Relaxed point defects in TiFeGe2 (Pbam)

Each is one defect in a periodic cell, named by the atoms that it adds and removes. Nearby atoms may have rearranged, and its site needn't be the most stable one. Unless it was free, the lattice is the bulk crystal's, which may come from another functional.

As in place of one Ge atom (AsFe24Ge47Ti24, net moment 0.2 μB), relaxed in r2SCAN:
96
Lattice="8.9863 0 7.8423 0 -9.8085 -7.8423 17.9727 -19.6171 -15.6846" pbc="T T T"
Fe 17.241 -27.003 -21.583
Ge 17.589 -25.676 -19.593
Ti 23.991 -28.983 -17.575
Fe 21.708 -26.94 -17.633
Ti 19.494 -24.972 -17.593
Ti 16.446 -24.075 -17.576
Fe 14.223 -22.104 -17.617
Ge 25.728 -28.478 -15.684
Ti 23.985 -26.313 -15.682
Ge 21.226 -25.468 -15.688
Ge 18.321 -23.347 -15.684
Ti 16.455 -21.408 -15.684
Ge 13.827 -20.79 -15.684
Fe 22.466 -24.523 -13.766
Fe 17.979 -19.616 -13.759
Ti 15.01 -19.173 -13.795
Fe 8.239 -17.201 -13.752
Fe 18.717 -22.027 -13.749
Ge 20.926 -22.719 -13.032
Ge 16.43 -21.421 -13.029
Ge 10.525 -17.814 -13.024
Ge 15.016 -16.521 -13.031
Ge 23.691 -23.636 -11.765
Ge 22.782 -20.824 -11.762
Ge 16.729 -18.74 -11.757
Ge 13.149 -18.423 -11.766
Ge 8.655 -15.91 -11.765
Ge 12.25 -15.599 -11.766
Ge 19.202 -20.545 -11.745
Ge 20.925 -22.719 -10.5
Ge 25.418 -21.423 -10.5
Ge 19.516 -17.813 -10.478
Ge 15.018 -16.521 -10.498
Ti 20.939 -20.054 -9.75
Fe 17.981 -19.61 -9.773
Fe 17.24 -17.203 -9.79
Fe 12.733 -17.131 -9.78
Fe 13.482 -14.714 -9.763
Fe 5.24 -12.293 -9.776
Fe 9.73 -12.234 -9.773
Ti 15.004 -19.176 -9.729
Ti 10.511 -15.156 -9.742
Ti 7.463 -14.267 -9.734
Ge 16.742 -18.672 -7.846
Ge 22.116 -18.439 -7.848
Ti 19.49 -17.827 -7.812
Ti 14.998 -16.505 -7.842
Ge 17.624 -15.891 -7.846
Ge 12.244 -15.655 -7.846
Ge 14.714 -13.768 -7.841
Ge 9.338 -13.542 -7.837
Ti 11.962 -12.921 -7.844
Ti 7.467 -11.603 -7.839
Ge 4.835 -10.983 -7.838
Ge 10.224 -10.754 -7.846
Ti 16.449 -14.268 -5.95
Ti 6.013 -9.362 -5.952
Fe 21.72 -17.131 -5.911
Ti 19.496 -15.157 -5.948
Fe 13.477 -14.715 -5.924
Fe 14.224 -12.297 -5.907
Fe 9.732 -12.225 -5.908
Ti 11.955 -10.252 -5.95
Fe 8.985 -9.81 -5.926
Ge 11.939 -12.909 -5.19
Ge 7.444 -11.613 -5.185
As 1.544 -8.005 -5.225
Ge 6.036 -6.703 -5.188
Ge 14.712 -13.827 -3.921
Ge 18.297 -13.521 -3.922
Ge 13.807 -11.004 -3.922
Ge 10.214 -10.69 -3.922
Ge 7.759 -8.928 -3.923
Ge 4.22 -8.61 -3.911
Ge 3.279 -5.761 -3.909
Ge 11.941 -12.909 -2.657
Ge 16.435 -11.61 -2.654
Ge 10.525 -8.005 -2.658
Ge 6.032 -6.704 -2.654
Ti 11.957 -10.252 -1.9
Fe 8.985 -9.808 -1.921
Fe 8.238 -7.394 -1.938
Fe 4.496 -4.9 -1.913
Ge 13.133 -8.633 -0.004
Ti 10.507 -8.015 -0.011
Ge 8.636 -6.079 -0.006
Ge 5.73 -3.958 0.003
Ti 2.976 -3.114 -0.002
Ge 1.239 -0.948 -0.005
Fe 12.728 -7.327 1.941
Ti 10.511 -5.374 1.908
Ti 7.465 -4.462 1.894
Fe 5.235 -2.486 1.935
Ti 2.951 -0.426 1.907
Ge 9.336 -3.701 3.924
Fe 9.733 -2.415 5.91

Bi in place of one Ti atom (BiFe24Ge48Ti23), relaxed in r2SCAN:
96
Lattice="8.9863 0 7.8423 0 -9.8085 -7.8423 17.9727 -19.6171 -15.6846" pbc="T T T"
Fe 17.21 -27.016 -21.591
Ge 19.513 -27.616 -20.707
Ge 17.614 -25.71 -19.604
Ti 23.964 -28.987 -17.633
Fe 21.736 -26.932 -17.615
Ti 19.496 -24.957 -17.582
Ti 16.45 -24.076 -17.573
Fe 14.228 -22.094 -17.617
Ge 25.591 -28.515 -15.684
Ti 23.954 -26.316 -15.684
Ge 21.223 -25.475 -15.684
Ge 18.325 -23.348 -15.684
Ti 16.462 -21.402 -15.684
Ge 13.838 -20.781 -15.684
Fe 22.469 -24.52 -13.773
Fe 17.955 -19.638 -13.76
Fe 18.707 -22.062 -13.719
Ti 14.979 -19.179 -13.736
Ge 10.528 -17.812 -13.099
Ge 20.928 -22.722 -13.023
Ge 16.427 -21.435 -13.02
Ge 15.015 -16.505 -13.025
Ge 23.698 -23.625 -11.766
Ge 22.786 -20.816 -11.765
Ge 19.204 -20.518 -11.761
Ge 16.76 -18.731 -11.761
Ge 13.162 -18.417 -11.766
Ge 8.629 -15.902 -11.763
Ge 12.258 -15.586 -11.769
Ge 20.933 -22.712 -10.497
Ge 25.414 -21.436 -10.505
Ge 15.031 -16.51 -10.504
Ge 19.515 -17.812 -10.425
Fe 17.969 -19.625 -9.761
Ti 15.032 -19.187 -9.771
Fe 17.22 -17.197 -9.771
Fe 12.756 -17.122 -9.781
Ti 10.522 -15.123 -9.751
Fe 13.505 -14.7 -9.792
Fe 5.235 -12.291 -9.779
Fe 9.733 -12.224 -9.773
Ti 20.941 -20.063 -9.728
Ti 7.452 -14.244 -9.749
Ge 16.741 -18.675 -7.841
Ge 22.113 -18.445 -7.841
Ti 19.491 -17.823 -7.841
Ti 15.03 -16.476 -7.841
Ge 17.635 -15.885 -7.842
Ge 12.357 -15.518 -7.841
Ge 14.712 -13.754 -7.841
Ge 9.347 -13.526 -7.841
Ti 11.958 -12.868 -7.841
Ti 7.473 -11.595 -7.841
Ge 4.84 -11.002 -7.841
Ge 10.214 -10.744 -7.841
Ti 16.45 -14.268 -5.952
Ti 11.955 -10.254 -5.954
Fe 17.22 -17.197 -5.912
Fe 21.736 -17.123 -5.91
Ti 19.496 -15.149 -5.943
Fe 13.505 -14.7 -5.891
Fe 14.228 -12.286 -5.908
Fe 9.734 -12.224 -5.91
Fe 8.983 -9.817 -5.922
Ti 6.046 -9.379 -5.912
Ge 11.947 -12.903 -5.186
Ge 7.448 -11.616 -5.186
Ge 6.044 -6.702 -5.179
Ge 14.711 -13.816 -3.917
Ge 18.316 -13.531 -3.905
Ge 13.801 -11.007 -3.918
Ge 10.218 -10.709 -3.922
Ge 7.774 -8.923 -3.921
Ge 4.175 -8.608 -3.917
Ge 3.271 -5.778 -3.914
Ge 10.525 -8 -2.817
Ge 11.942 -12.913 -2.659
Ge 16.435 -11.616 -2.655
Ge 6.028 -6.696 -2.658
Ti 11.971 -10.278 -1.905
Fe 8.968 -9.831 -1.923
Fe 8.223 -7.399 -1.934
Fe 4.495 -4.903 -1.91
Ge 13.332 -8.631 0.001
Bi 10.546 -8.013 0.003
Ge 8.499 -5.986 0
Ge 5.73 -3.951 0.001
Ti 3.001 -3.157 0.001
Ge 1.225 -1.11 0
Fe 12.756 -7.314 1.941
Ti 10.522 -5.315 1.91
Ti 7.452 -4.436 1.909
Fe 5.235 -2.483 1.938
Ti 2.984 -0.469 1.907
Ge 9.33 -3.723 3.907
Fe 9.721 -2.446 5.878

Bi in place of one Fe atom (BiFe23Ge48Ti24, net moment 2.3 μB), relaxed in r2SCAN:
96
Lattice="8.9863 0 7.8423 0 -9.8085 -7.8423 17.9727 -19.6171 -15.6846" pbc="T T T"
Ge 17.638 -25.659 -19.601
Ti 23.942 -28.994 -17.646
Fe 21.71 -26.94 -17.631
Ti 19.5 -24.971 -17.596
Ti 16.446 -24.061 -17.57
Fe 14.224 -22.107 -17.624
Ge 25.59 -28.386 -15.786
Ti 23.957 -26.274 -15.69
Ge 21.223 -25.483 -15.694
Ge 18.327 -23.36 -15.703
Ti 16.442 -21.409 -15.68
Ge 13.83 -20.789 -15.691
Fe 26.17 -26.933 -13.752
Fe 22.466 -24.521 -13.78
Fe 18.762 -22.11 -13.752
Ti 14.908 -19.155 -13.793
Fe 8.245 -17.215 -13.756
Bi 17.973 -19.617 -13.609
Ge 20.957 -22.768 -13.035
Ge 16.295 -21.704 -12.965
Ge 10.524 -17.824 -13.028
Ge 14.988 -16.466 -13.035
Ge 23.697 -23.632 -11.759
Ge 22.83 -20.811 -11.764
Ge 13.115 -18.424 -11.764
Ge 8.666 -15.936 -11.779
Ge 12.249 -15.602 -11.759
Ge 19.528 -20.781 -11.632
Ge 16.417 -18.453 -11.632
Ge 20.945 -22.755 -10.464
Ge 25.423 -21.416 -10.489
Ge 19.508 -17.861 -10.517
Ge 15 -16.48 -10.464
Fe 17.973 -19.617 -9.82
Fe 17.246 -17.172 -9.775
Fe 12.735 -17.128 -9.781
Ti 7.459 -14.263 -9.753
Fe 5.249 -12.294 -9.789
Fe 9.713 -12.253 -9.775
Ti 20.983 -20.049 -9.662
Ti 10.513 -15.173 -9.728
Fe 13.48 -14.713 -9.744
Ge 16.763 -18.673 -7.858
Ti 19.489 -17.829 -7.852
Ti 7.47 -11.597 -7.852
Ge 10.196 -10.753 -7.858
Ge 22.113 -18.427 -7.843
Ti 14.999 -16.513 -7.824
Ge 17.635 -15.896 -7.845
Ge 12.247 -15.659 -7.836
Ge 14.712 -13.766 -7.836
Ge 9.324 -13.53 -7.845
Ti 11.96 -12.913 -7.824
Ge 4.846 -10.999 -7.843
Ti 19.503 -15.197 -5.952
Ti 16.461 -14.344 -5.976
Ti 3.064 -10.271 -5.951
Ti 11.93 -10.244 -5.965
Ti 6.043 -9.373 -5.965
Fe 21.712 -17.128 -5.902
Fe 13.48 -14.713 -5.923
Fe 14.14 -12.306 -5.928
Fe 9.728 -12.21 -5.914
Fe 8.986 -9.809 -5.924
Ge 11.92 -12.898 -5.177
Ge 7.449 -11.602 -5.186
Ge 6.053 -6.719 -5.177
Ge 1.677 -7.722 -5.123
Ge 14.694 -13.864 -3.938
Ge 18.307 -13.575 -3.916
Ge 13.771 -11.013 -3.933
Ge 10.2 -10.683 -3.918
Ge 7.773 -8.934 -3.918
Ge 4.201 -8.604 -3.933
Ge 3.278 -5.753 -3.938
Ge 11.942 -12.909 -2.661
Ge 16.438 -11.565 -2.674
Ge 6.031 -6.708 -2.661
Ge 10.523 -8.01 -2.647
Ti 12.003 -10.24 -1.961
Fe 8.244 -7.367 -1.962
Fe 8.986 -9.809 -1.876
Fe 4.493 -4.904 -1.92
Ti 14.962 -9.377 -1.82
Ge 1.369 -1.04 -0.101
Ge 13.129 -8.636 -0.007
Ti 10.517 -8.016 0.004
Ge 8.632 -6.066 -0.018
Ge 5.736 -3.943 -0.009
Ti 3.002 -3.151 -0.006
Fe 12.819 -7.311 1.915
Ti 10.498 -5.273 1.867
Ti 7.456 -4.42 1.89
Fe 5.247 -2.489 1.94
Ge 9.307 -3.681 3.906
Fe 9.728 -2.441 5.881

Bi in place of one Ge atom (BiFe24Ge47Ti24), relaxed in r2SCAN:
96
Lattice="8.9863 0 7.8423 0 -9.8085 -7.8423 17.9727 -19.6171 -15.6846" pbc="T T T"
Fe 17.226 -27.008 -21.59
Ge 17.645 -25.753 -19.606
Ti 23.988 -28.98 -17.591
Fe 21.716 -26.934 -17.629
Ti 19.495 -24.975 -17.57
Ti 16.448 -24.083 -17.57
Fe 14.226 -22.111 -17.627
Ge 25.694 -28.464 -15.659
Ti 23.979 -26.302 -15.686
Ge 21.23 -25.468 -15.683
Ti 16.463 -21.41 -15.68
Ge 13.85 -20.793 -15.705
Ge 18.313 -23.365 -15.646
Ti 12.017 -20.047 -13.919
Fe 22.466 -24.521 -13.764
Fe 17.969 -19.62 -13.758
Ti 14.998 -19.174 -13.775
Fe 18.72 -22.029 -13.736
Ge 10.529 -17.767 -13.054
Ge 20.931 -22.712 -13.024
Ge 16.432 -21.425 -13.026
Ge 15.023 -16.512 -13.029
Ge 23.703 -23.636 -11.763
Ge 22.797 -20.814 -11.763
Ge 19.209 -20.5 -11.763
Ge 16.748 -18.737 -11.763
Ge 13.178 -18.403 -11.763
Ge 8.649 -15.896 -11.763
Ge 12.255 -15.586 -11.763
Ge 20.931 -22.712 -10.503
Ge 25.417 -21.424 -10.492
Ge 19.51 -17.817 -10.5
Ge 15.023 -16.512 -10.498
Fe 17.969 -19.62 -9.769
Ti 14.998 -19.174 -9.752
Fe 17.226 -17.199 -9.779
Fe 12.744 -17.132 -9.771
Fe 13.48 -14.713 -9.763
Fe 5.238 -12.291 -9.773
Ti 20.943 -20.058 -9.727
Ti 10.516 -15.145 -9.74
Ti 7.454 -14.272 -9.741
Ge 16.708 -18.655 -7.868
Ge 22.133 -18.43 -7.863
Ti 19.492 -17.836 -7.857
Ge 9.327 -13.556 -7.881
Ti 11.957 -12.918 -7.857
Ge 10.207 -10.767 -7.853
Ti 14.992 -16.493 -7.841
Ge 17.621 -15.896 -7.842
Ge 12.244 -15.66 -7.844
Ge 14.713 -13.763 -7.843
Ti 7.477 -11.601 -7.847
Ge 4.864 -10.985 -7.822
Fe 9.709 -12.302 -5.951
Ti 2.97 -10.25 -5.958
Fe 8.931 -9.769 -5.99
Fe 17.219 -17.195 -5.909
Fe 21.731 -17.132 -5.914
Ti 19.502 -15.145 -5.944
Fe 13.483 -14.718 -5.928
Ti 16.44 -14.272 -5.943
Fe 14.224 -12.291 -5.911
Ti 6.015 -9.363 -5.936
Ge 11.95 -12.938 -5.208
Ge 7.444 -11.616 -5.193
Ge 1.537 -8.009 -5.185
Ge 6.026 -6.704 -5.184
Ge 14.702 -13.828 -3.921
Ge 18.305 -13.518 -3.921
Ge 13.836 -10.998 -3.921
Bi 10.304 -10.671 -3.921
Ge 7.714 -8.876 -3.921
Ge 4.152 -8.62 -3.921
Ge 3.26 -5.787 -3.921
Ge 16.432 -11.616 -2.658
Ge 6.026 -6.704 -2.658
Ge 11.95 -12.938 -2.634
Ge 10.529 -7.959 -2.631
Fe 18.72 -12.22 -1.949
Fe 8.931 -9.769 -1.853
Fe 8.233 -7.387 -1.933
Fe 4.497 -4.909 -1.915
Fe 0.723 -2.494 -1.891
Ti 12.017 -10.239 -1.765
Ge 13.147 -8.621 0.02
Ti 10.505 -8.028 0.014
Ge 8.635 -6.088 -0.001
Ge 5.727 -3.954 0.001
Ti 2.971 -3.109 0.015
Ge 1.22 -0.958 0.01
Fe 12.73 -7.317 1.944
Ti 10.509 -5.357 1.885
Ti 7.461 -4.466 1.886
Fe 5.24 -2.494 1.943
Ge 9.29 -3.765 3.921

Li in place of one Ti atom (Fe24Ge48LiTi23), relaxed in r2SCAN:
96
Lattice="8.9863 0 7.8423 0 -9.8085 -7.8423 17.9727 -19.6171 -15.6846" pbc="T T T"
Fe 17.219 -27.016 -21.59
Ge 17.657 -25.724 -19.61
Ti 23.99 -28.978 -17.585
Fe 21.727 -26.935 -17.617
Ti 19.497 -24.96 -17.577
Ti 16.451 -24.076 -17.572
Fe 14.228 -22.101 -17.618
Ge 25.725 -28.483 -15.684
Ti 24.002 -26.312 -15.684
Ge 21.233 -25.469 -15.684
Ge 18.329 -23.338 -15.684
Ti 16.463 -21.4 -15.684
Ge 13.835 -20.787 -15.684
Fe 22.468 -24.517 -13.766
Ti 11.956 -20.057 -13.798
Fe 17.963 -19.628 -13.757
Ti 15.004 -19.17 -13.783
Fe 18.712 -22.038 -13.74
Fe 8.247 -17.196 -13.749
Ge 20.924 -22.714 -13.026
Ge 16.431 -21.426 -13.022
Ge 10.531 -17.812 -13.009
Ge 15.019 -16.511 -13.029
Ge 23.701 -23.64 -11.766
Ge 22.804 -20.81 -11.763
Ge 19.206 -20.489 -11.763
Ge 16.749 -18.73 -11.762
Ge 13.14 -18.425 -11.768
Ge 8.671 -15.916 -11.758
Ge 12.253 -15.594 -11.765
Ge 20.93 -22.711 -10.497
Ge 25.416 -21.427 -10.503
Ge 19.517 -17.812 -10.517
Ge 15.031 -16.509 -10.5
Fe 17.972 -19.615 -9.761
Fe 17.232 -17.196 -9.776
Fe 12.76 -17.124 -9.79
Fe 13.487 -14.712 -9.764
Fe 5.232 -12.288 -9.774
Fe 9.731 -12.227 -9.773
Ti 20.942 -20.057 -9.728
Ti 15.009 -19.169 -9.733
Ti 10.524 -15.138 -9.727
Ti 7.463 -14.272 -9.719
Ge 16.739 -18.666 -7.841
Ge 22.125 -18.437 -7.841
Ti 19.491 -17.823 -7.841
Ti 14.988 -16.504 -7.841
Ge 17.626 -15.883 -7.841
Ge 12.255 -15.67 -7.841
Ge 14.709 -13.767 -7.841
Ge 9.336 -13.547 -7.841
Ti 11.965 -12.911 -7.841
Ti 7.473 -11.596 -7.841
Ge 4.843 -10.969 -7.841
Ge 10.218 -10.751 -7.841
Ti 16.451 -14.267 -5.952
Ti 6.023 -9.361 -5.95
Fe 21.727 -17.126 -5.908
Ti 19.498 -15.151 -5.949
Fe 13.487 -14.712 -5.918
Fe 14.228 -12.292 -5.907
Fe 9.732 -12.227 -5.909
Fe 8.986 -9.806 -5.922
Ge 11.944 -12.902 -5.186
Ge 7.447 -11.614 -5.192
Ge 1.542 -8.003 -5.211
Ge 6.045 -6.7 -5.182
Ge 14.715 -13.831 -3.917
Ge 18.303 -13.521 -3.912
Ge 13.818 -11.001 -3.919
Ge 10.22 -10.681 -3.919
Ge 7.763 -8.922 -3.921
Ge 4.153 -8.617 -3.914
Ge 3.267 -5.786 -3.918
Ge 11.938 -12.905 -2.657
Ge 6.032 -6.702 -2.654
Ge 16.433 -11.613 -2.649
Ge 10.527 -8.003 -2.63
Ti 11.963 -10.26 -1.878
Fe 8.976 -9.819 -1.926
Fe 8.232 -7.399 -1.936
Fe 4.495 -4.9 -1.917
Ge 13.104 -8.613 0.001
Li 10.498 -8.032 0
Ge 8.665 -6.103 0.001
Ge 5.727 -3.954 0.001
Ti 2.988 -3.125 0.001
Ge 1.222 -0.943 0.001
Fe 12.76 -7.316 1.95
Ti 10.524 -5.329 1.887
Ti 7.463 -4.464 1.879
Fe 5.233 -2.48 1.934
Ti 2.976 -0.452 1.88
Ge 9.316 -3.713 3.914
Fe 9.725 -2.421 5.9

Li in place of one Fe atom (Fe23Ge48LiTi24, net moment 3 μB), relaxed in r2SCAN:
96
Lattice="8.9863 0 7.8423 0 -9.8085 -7.8423 17.9727 -19.6171 -15.6846" pbc="T T T"
Fe 17.226 -27.019 -21.588
Ge 17.639 -25.745 -19.596
Ti 23.997 -28.98 -17.584
Fe 21.726 -26.939 -17.617
Ti 19.499 -24.972 -17.578
Ti 16.444 -24.089 -17.575
Fe 14.232 -22.106 -17.625
Ge 25.721 -28.477 -15.681
Ti 23.985 -26.311 -15.684
Ge 21.236 -25.462 -15.683
Ge 18.326 -23.333 -15.7
Ti 16.46 -21.407 -15.691
Ge 13.836 -20.797 -15.689
Fe 22.462 -24.521 -13.763
Fe 17.98 -19.622 -13.765
Ti 15.007 -19.173 -13.793
Fe 18.723 -22.038 -13.749
Ge 20.926 -22.714 -13.022
Ge 16.449 -21.421 -13.024
Ge 10.531 -17.796 -13.037
Ge 15.017 -16.522 -13.029
Ge 23.689 -23.645 -11.763
Ge 22.83 -20.808 -11.769
Ge 19.213 -20.509 -11.76
Ge 16.743 -18.744 -11.766
Ge 13.14 -18.429 -11.765
Ge 8.654 -15.896 -11.762
Ge 12.251 -15.592 -11.766
Ge 20.924 -22.715 -10.487
Ge 25.431 -21.427 -10.513
Ge 19.514 -17.808 -10.499
Ge 15.02 -16.523 -10.496
Fe 17.982 -19.614 -9.766
Fe 17.226 -17.21 -9.767
Fe 12.734 -17.135 -9.78
Fe 13.48 -14.715 -9.763
Fe 5.233 -12.291 -9.778
Ti 20.949 -20.054 -9.733
Ti 15.014 -19.175 -9.732
Ti 10.508 -15.161 -9.737
Ti 7.458 -14.277 -9.734
Fe 9.729 -12.225 -9.742
Ge 16.74 -18.671 -7.841
Ge 22.116 -18.447 -7.841
Ti 19.496 -17.808 -7.848
Ti 14.996 -16.498 -7.839
Ge 17.626 -15.878 -7.845
Ge 12.25 -15.657 -7.844
Ge 14.713 -13.762 -7.843
Ge 9.336 -13.556 -7.805
Ti 11.96 -12.919 -7.838
Ti 7.476 -11.61 -7.835
Ge 4.851 -10.983 -7.839
Ge 10.211 -10.722 -7.823
Ti 19.498 -15.143 -5.952
Ti 16.454 -14.269 -5.954
Ti 11.968 -10.26 -5.951
Fe 17.233 -17.189 -5.91
Fe 21.724 -17.133 -5.908
Fe 13.501 -14.722 -5.922
Fe 14.263 -12.292 -5.908
Li 9.748 -12.207 -5.895
Fe 8.964 -9.764 -5.915
Ti 6.012 -9.345 -5.947
Ge 11.98 -12.915 -5.208
Ge 7.433 -11.594 -5.202
Ge 1.544 -8.014 -5.189
Ge 6.038 -6.705 -5.181
Ge 14.709 -13.822 -3.923
Ge 18.305 -13.504 -3.909
Ge 13.829 -10.999 -3.923
Ge 10.213 -10.612 -3.898
Ge 7.755 -8.915 -3.914
Ge 4.15 -8.623 -3.921
Ge 3.271 -5.79 -3.916
Ge 11.938 -12.901 -2.682
Ge 10.526 -8.01 -2.657
Ge 6.034 -6.706 -2.654
Ge 16.436 -11.615 -2.643
Ti 11.968 -10.242 -1.879
Fe 8.98 -9.803 -1.904
Fe 8.243 -7.39 -1.936
Fe 4.491 -4.899 -1.92
Ge 13.134 -8.631 0.001
Ti 10.505 -8.017 0
Ge 8.638 -6.087 0.002
Ge 5.724 -3.954 0.001
Ti 2.979 -3.11 -0.004
Ge 1.237 -0.953 -0.006
Fe 12.738 -7.316 1.937
Ti 10.513 -5.366 1.903
Ti 7.463 -4.462 1.902
Fe 5.224 -2.486 1.936
Ti 2.971 -0.446 1.888
Ge 9.292 -3.757 3.914
Fe 9.738 -2.415 5.868

Li in place of one Ge atom (Fe24Ge47LiTi24), relaxed in r2SCAN:
96
Lattice="8.9863 0 7.8423 0 -9.8085 -7.8423 17.9727 -19.6171 -15.6846" pbc="T T T"
Fe 17.24 -26.979 -21.564
Ge 17.693 -25.474 -19.606
Fe 21.714 -26.948 -17.624
Fe 14.251 -22.107 -17.62
Ti 19.489 -24.998 -17.5
Ti 16.436 -24.106 -17.493
Ge 25.731 -28.468 -15.668
Ti 23.984 -26.311 -15.687
Ge 21.253 -25.47 -15.668
Ge 18.317 -23.353 -15.656
Ti 16.458 -21.404 -15.663
Ge 13.826 -20.798 -15.684
Fe 22.482 -24.514 -13.753
Ti 14.997 -19.17 -13.793
Fe 18.706 -22.029 -13.727
Fe 17.955 -19.609 -13.746
Fe 8.238 -17.209 -13.742
Ge 20.937 -22.712 -13.021
Ge 16.396 -21.419 -13.021
Ge 10.537 -17.82 -13.023
Ge 15.035 -16.507 -13.027
Ge 23.78 -23.661 -11.763
Ge 22.881 -20.813 -11.763
Ge 19.193 -20.49 -11.763
Ge 16.73 -18.688 -11.763
Ge 13.187 -18.42 -11.763
Ge 8.637 -15.913 -11.763
Ge 12.261 -15.596 -11.763
Ge 20.937 -22.712 -10.506
Ge 25.497 -21.502 -10.481
Ge 19.501 -17.807 -10.505
Ge 15.035 -16.507 -10.5
Ti 20.962 -20.056 -9.76
Fe 17.955 -19.609 -9.781
Fe 17.24 -17.17 -9.806
Fe 12.751 -17.134 -9.78
Fe 13.495 -14.705 -9.773
Fe 5.181 -12.307 -9.791
Ti 14.997 -19.17 -9.734
Ti 24.02 -19.204 -9.734
Ti 10.521 -15.161 -9.745
Ti 7.445 -14.273 -9.747
Ge 16.745 -18.659 -7.859
Ge 12.267 -15.662 -7.859
Ge 9.331 -13.545 -7.87
Ti 11.96 -12.921 -7.867
Ti 7.471 -11.596 -7.864
Ge 10.234 -10.723 -7.892
Ge 22.126 -18.444 -7.848
Ti 19.502 -17.816 -7.843
Ti 14.998 -16.503 -7.84
Ge 17.621 -15.9 -7.82
Ge 14.689 -13.764 -7.82
Ge 4.84 -10.99 -7.843
Fe 9.756 -12.141 -6.018
Ti 11.951 -10.252 -5.964
Ti 6.047 -9.396 -5.95
Fe 21.737 -17.134 -5.904
Ti 19.507 -15.161 -5.94
Fe 13.454 -14.728 -5.911
Ti 16.431 -14.273 -5.937
Fe 14.167 -12.307 -5.894
Fe 8.997 -9.794 -5.945
Ge 11.84 -12.959 -5.205
Ge 7.524 -11.693 -5.204
Ge 1.529 -7.998 -5.18
Ge 6.022 -6.726 -5.183
Ge 14.678 -13.843 -3.921
Ge 18.309 -13.538 -3.921
Ge 13.692 -11.05 -3.921
Ge 10.191 -10.804 -3.921
Ge 7.787 -8.984 -3.921
Ge 4.144 -8.637 -3.921
Ge 3.178 -5.788 -3.921
Ge 16.396 -11.61 -2.664
Ge 10.537 -8.011 -2.662
Ge 6.022 -6.726 -2.659
Ge 11.84 -12.959 -2.637
Fe 18.706 -12.221 -1.958
Ti 11.951 -10.252 -1.879
Fe 8.997 -9.794 -1.898
Fe 8.238 -7.4 -1.943
Fe 4.468 -4.919 -1.932
Fe 0.77 -2.333 -1.824
Ge 13.14 -8.636 0.005
Ti 10.515 -8.008 0
Ge 8.635 -6.092 -0.022
Ge 5.702 -3.955 -0.022
Ti 2.974 -3.112 0.025
Ge 1.247 -0.914 0.05
Ti 10.503 -5.381 1.815
Ti 7.45 -4.489 1.809
Fe 12.728 -7.331 1.94
Fe 5.265 -2.49 1.935
Ti 2.989 -0.439 1.918
Li 9.364 -3.518 3.921

In in place of one Ti atom (Fe24Ge48InTi23), relaxed in r2SCAN:
96
Lattice="8.9863 0 7.8423 0 -9.8085 -7.8423 17.9727 -19.6171 -15.6846" pbc="T T T"
Fe 17.23 -27.018 -21.599
Ge 17.625 -25.713 -19.607
Ti 23.975 -28.985 -17.624
Fe 21.731 -26.934 -17.62
Ti 19.497 -24.959 -17.577
Ti 16.449 -24.074 -17.575
Fe 14.227 -22.097 -17.618
Ge 25.618 -28.509 -15.684
Ti 23.972 -26.316 -15.684
Ge 21.229 -25.473 -15.684
Ge 18.325 -23.347 -15.684
Ti 16.459 -21.404 -15.684
Ge 13.835 -20.783 -15.684
Fe 22.471 -24.517 -13.771
Fe 17.97 -19.619 -13.773
Fe 18.709 -22.051 -13.726
Ti 14.989 -19.177 -13.743
Fe 8.24 -17.198 -13.748
Ge 10.53 -17.812 -13.074
Ge 20.927 -22.715 -13.026
Ge 16.432 -21.427 -13.021
Ge 15.02 -16.508 -13.028
Ge 23.7 -23.626 -11.767
Ge 22.786 -20.815 -11.767
Ge 19.209 -20.51 -11.764
Ge 16.759 -18.734 -11.766
Ge 13.16 -18.42 -11.766
Ge 8.639 -15.904 -11.76
Ge 12.253 -15.583 -11.769
Ge 20.93 -22.715 -10.497
Ge 25.418 -21.427 -10.504
Ge 19.516 -17.812 -10.451
Ge 15.03 -16.509 -10.502
Fe 17.972 -19.621 -9.766
Ti 15.02 -19.178 -9.761
Fe 17.226 -17.198 -9.777
Fe 12.744 -17.126 -9.782
Fe 13.499 -14.705 -9.785
Fe 5.232 -12.288 -9.776
Fe 9.733 -12.23 -9.772
Ti 20.94 -20.061 -9.725
Ti 10.526 -15.153 -9.725
Ti 7.46 -14.256 -9.744
Ge 16.738 -18.674 -7.841
Ge 22.116 -18.441 -7.841
Ti 19.49 -17.824 -7.841
Ti 15.012 -16.486 -7.841
Ge 17.629 -15.887 -7.841
Ge 12.334 -15.575 -7.841
Ge 14.711 -13.759 -7.841
Ge 9.348 -13.536 -7.841
Ti 11.961 -12.888 -7.841
Ti 7.472 -11.599 -7.841
Ge 4.84 -10.989 -7.841
Ge 10.213 -10.748 -7.842
Ti 2.97 -10.253 -5.962
Ti 11.954 -10.253 -5.958
Fe 21.732 -17.125 -5.905
Ti 19.497 -15.15 -5.948
Fe 13.499 -14.705 -5.897
Ti 16.45 -14.265 -5.95
Fe 14.228 -12.288 -5.907
Fe 9.733 -12.23 -5.911
Fe 8.986 -9.813 -5.917
Ti 6.033 -9.37 -5.922
Ge 11.944 -12.906 -5.186
Ge 7.448 -11.614 -5.187
Ge 6.044 -6.701 -5.18
Ge 1.544 -7.998 -5.085
Ge 14.713 -13.817 -3.916
Ge 18.315 -13.528 -3.907
Ge 13.8 -11.007 -3.916
Ge 10.222 -10.702 -3.919
Ge 7.773 -8.925 -3.917
Ge 4.173 -8.612 -3.917
Ge 3.267 -5.775 -3.914
Ge 10.53 -7.998 -2.755
Ge 11.94 -12.906 -2.657
Ge 16.434 -11.614 -2.653
Ge 6.033 -6.7 -2.655
Ti 11.956 -10.252 -1.879
Fe 8.984 -9.81 -1.91
Fe 8.243 -7.401 -1.927
Fe 4.497 -4.9 -1.912
Ge 13.256 -8.623 0.001
In 10.517 -8.026 0.002
Ge 8.549 -6.022 0
Ge 5.733 -3.953 0.001
Ti 2.994 -3.14 0.001
Ge 1.215 -1.062 0
Fe 12.746 -7.317 1.942
Ti 10.526 -5.344 1.885
Ti 7.46 -4.448 1.903
Fe 5.233 -2.48 1.936
Ge 9.329 -3.72 3.909
Fe 9.722 -2.434 5.886
